Relaxed point defects in Hf12ZrN7 (R-3)

Each is one defect in a periodic cell, named by the atoms that it adds and removes. Nearby atoms may have rearranged, and its site needn't be the most stable one. Unless it was free, the lattice is the bulk crystal's, which may come from another functional.

One interstitial P atom (Hf48N28PZr4), relaxed in PBEsol with the lattice free:
81
Lattice="5.7214 -9.9406 0.0031 5.777 9.9728 -0.0072 -0.0778 -26.5568 10.5019" pbc="T T T"
Zr 5.741 -9.919 0.015
Hf 6.119 -1.568 0.007
Hf 8.445 0.814 0.037
Hf 5.376 1.596 -0.003
Hf 2.227 2.286 0.027
Hf 7.463 3.862 -0.001
Hf 4.465 4.54 0.025
Hf 6.631 6.931 0.018
N 5.294 -11.725 1.326
N 7.509 -9.408 1.33
N 4.399 -8.653 1.332
N 5.742 -3.331 1.312
N 7.1 2.068 1.281
N 4.003 2.813 1.279
N 6.216 5.145 1.27
Hf 4.855 -13.518 2.57
Hf 7.036 -11.141 2.608
Hf 4.007 -10.464 2.581
Hf 9.286 -8.876 2.554
Hf 6.134 -8.207 2.601
Hf 3.06 -7.399 2.573
Hf 5.344 -5.058 2.645
Hf 7.46 -2.809 2.626
Hf 4.433 -2.115 2.629
Hf 6.646 0.275 2.627
Zr 5.782 3.351 2.592
Hf 8.423 -5.845 2.655
Hf 2.203 -4.364 2.65
N 5.294 -18.365 3.929
N 7.485 -16.052 3.938
N 4.392 -15.248 3.912
N 5.656 -9.947 3.91
N 7.076 -4.598 3.908
N 3.97 -3.838 3.903
N 6.225 -1.546 3.871
Hf 4.896 -20.248 5.125
Hf 7.043 -17.779 5.207
Hf 4.073 -17.02 5.165
Hf 9.242 -15.523 5.199
Hf 6.127 -14.815 5.214
Hf 3.031 -14.049 5.206
Hf 7.321 -9.472 5.249
Zr 5.742 -3.328 5.228
Hf 8.37 -12.517 5.253
Hf 5.288 -11.696 5.258
Hf 2.185 -11.029 5.276
Hf 4.367 -8.74 5.268
Hf 6.575 -6.358 5.282
N 7.024 -11.246 6.549
N 3.926 -10.474 6.542
N 6.126 -8.151 6.547
N 5.241 -25.027 6.568
N 7.454 -22.706 6.57
N 4.337 -21.993 6.583
P 3.493 -18.893 6.563
N 5.733 -16.556 6.552
Hf 4.775 -26.807 7.841
Hf 6.98 -24.423 7.843
Hf 9.207 -22.165 7.84
Hf 6.086 -21.497 7.841
Hf 3.981 -23.78 7.855
Hf 2.94 -20.803 7.886
Zr 11.395 -19.898 7.883
Hf 8.365 -19.123 7.92
Hf 7.432 -16.027 7.886
Hf 4.406 -15.343 7.897
Hf 6.533 -13.012 7.897
Hf 5.361 -18.247 7.954
Hf 2.074 -17.611 8.01
N 5.201 -31.664 9.212
N 7.411 -29.346 9.227
N 4.323 -28.583 9.212
N 5.677 -23.219 9.178
N 7.083 -17.83 9.194
N 3.925 -17.081 9.18
N 6.15 -14.778 9.173
Hf 4.783 -33.448 10.47
Hf 6.952 -31.087 10.485
Hf 3.952 -30.388 10.483
Hf 9.203 -28.802 10.492
Hf 3.005 -27.315 10.472
